Relaxed structures: R-3m SrSn2As2(0001) on P63/mmc Hf(0001)

4 cells of SrSn2As2(0001) on 7 of Hf(0001), with [2-1-10] along [5-4-10]; the film is strained by −0.5% and −0.5% in the plane and +0.6% along its normal. The learned potential PET-MAD placed the film on the substrate, for up to three pairs of terminations. DFT then relaxed up to 6 Å on each side of the interface, with the rest of the substrate held and the rest of the film rigid, and the same atoms of each slab alone.

The interface (16 As, 35 Hf, 16 Sn and 8 Sr atoms), relaxed in r2SCAN+rVV10:
75
Lattice="-1.5914 8.269 0 -6.3655 -5.5126 0 0 0 43.2" pbc="T T F"
Hf -6.369 -1.838 7.502
Hf -3.186 -1.838 7.502
Hf -4.778 0.919 7.502
Hf -1.595 0.919 7.502
Hf -6.369 3.675 7.502
Hf -3.186 3.675 7.502
Hf -1.595 6.431 7.502
Hf -6.366 -3.676 9.923
Hf -4.775 -0.92 9.923
Hf -1.592 -0.92 9.923
Hf -6.366 1.836 9.923
Hf -3.183 1.836 9.923
Hf -4.775 4.593 9.923
Hf -1.592 4.593 9.923
Hf -6.365 -1.837 12.486
Hf -3.183 -1.837 12.486
Hf -4.774 0.919 12.486
Hf -1.591 0.919 12.486
Hf -6.365 3.675 12.486
Hf -3.183 3.675 12.486
Hf -1.591 6.431 12.486
Hf -6.349 -3.673 14.973
Hf -4.762 -0.922 15.026
Hf -1.624 -0.904 14.99
Hf -6.352 1.82 14.98
Hf -3.208 1.911 15.071
Hf -4.704 4.615 15.086
Hf -1.615 4.555 15.072
Hf -6.354 -1.891 17.447
Hf -4.804 0.917 17.448
Hf -1.579 0.916 17.38
Hf -6.366 3.654 17.38
Hf -1.593 6.45 17.383
Hf -3.172 -1.819 17.483
Hf -3.174 3.672 17.682
Sn -4.823 -0.972 20.008
Sn -1.525 1.858 20.098
Sn -5.553 3.088 20.078
Sn -2.458 5.968 20.095
As -3.181 3.636 21.449
As -5.57 -3.235 21.513
As -2.465 -0.494 21.458
As -6.341 0.838 21.503
Sr -3.991 1.345 23.513
Sr -0.803 4.094 23.515
Sr -4.786 5.474 23.501
Sr -1.613 8.222 23.481
As -4.785 -0.947 25.46
As -1.602 1.809 25.46
As -5.58 3.188 25.46
As -2.397 5.944 25.46
Sn -5.58 -3.244 26.825
Sn -2.397 -0.487 26.825
Sn -6.376 0.891 26.825
Sn -3.193 3.647 26.825
Sn -3.989 1.35 29.078
Sn -0.806 4.106 29.078
Sn -4.785 5.484 29.078
Sn -1.602 8.241 29.078
As -4.785 -0.947 30.442
As -1.602 1.809 30.442
As -5.58 3.188 30.442
As -2.397 5.944 30.442
Sr -5.582 -3.245 32.426
Sr -2.4 -0.488 32.426
Sr -6.378 0.89 32.426
Sr -3.195 3.646 32.426
As -3.991 1.349 34.36
As -0.809 4.106 34.36
As -4.787 5.484 34.36
As -1.604 8.24 34.36
Sn -4.784 -0.949 35.754
Sn -1.601 1.808 35.754
Sn -5.579 3.186 35.754
Sn -2.397 5.942 35.754

The strained slab of R-3m SrSn2As2(0001) alone (16 As, 16 Sn and 8 Sr atoms), relaxed in r2SCAN+rVV10:
40
Lattice="-1.5914 8.269 0 -6.3655 -5.5126 0 0 0 28.8" pbc="T T F"
Sn -4.788 -0.95 6.56
Sn -1.605 1.806 6.561
Sn -5.583 3.184 6.561
Sn -2.401 5.941 6.56
As -5.581 -3.242 7.96
As -2.399 -0.486 7.96
As -6.377 0.893 7.959
As -3.194 3.649 7.959
Sr -3.992 1.346 9.928
Sr -0.809 4.102 9.928
Sr -4.788 5.48 9.928
Sr -1.605 8.236 9.928
As -4.785 -0.944 11.908
As -1.602 1.813 11.908
As -5.581 3.191 11.908
As -2.398 5.947 11.908
Sn -5.581 -3.241 13.272
Sn -2.398 -0.484 13.272
Sn -6.376 0.894 13.272
Sn -3.194 3.65 13.272
Sn -3.989 1.353 15.525
Sn -0.807 4.109 15.525
Sn -4.785 5.488 15.525
Sn -1.602 8.244 15.525
As -4.785 -0.944 16.89
As -1.602 1.813 16.89
As -5.581 3.191 16.89
As -2.398 5.947 16.89
Sr -5.583 -3.242 18.873
Sr -2.4 -0.485 18.873
Sr -6.379 0.893 18.873
Sr -3.196 3.649 18.873
As -3.992 1.352 20.807
As -0.809 4.109 20.807
As -4.788 5.487 20.807
As -1.605 8.243 20.807
Sn -4.785 -0.946 22.201
Sn -1.602 1.811 22.201
Sn -5.58 3.189 22.201
Sn -2.397 5.945 22.201
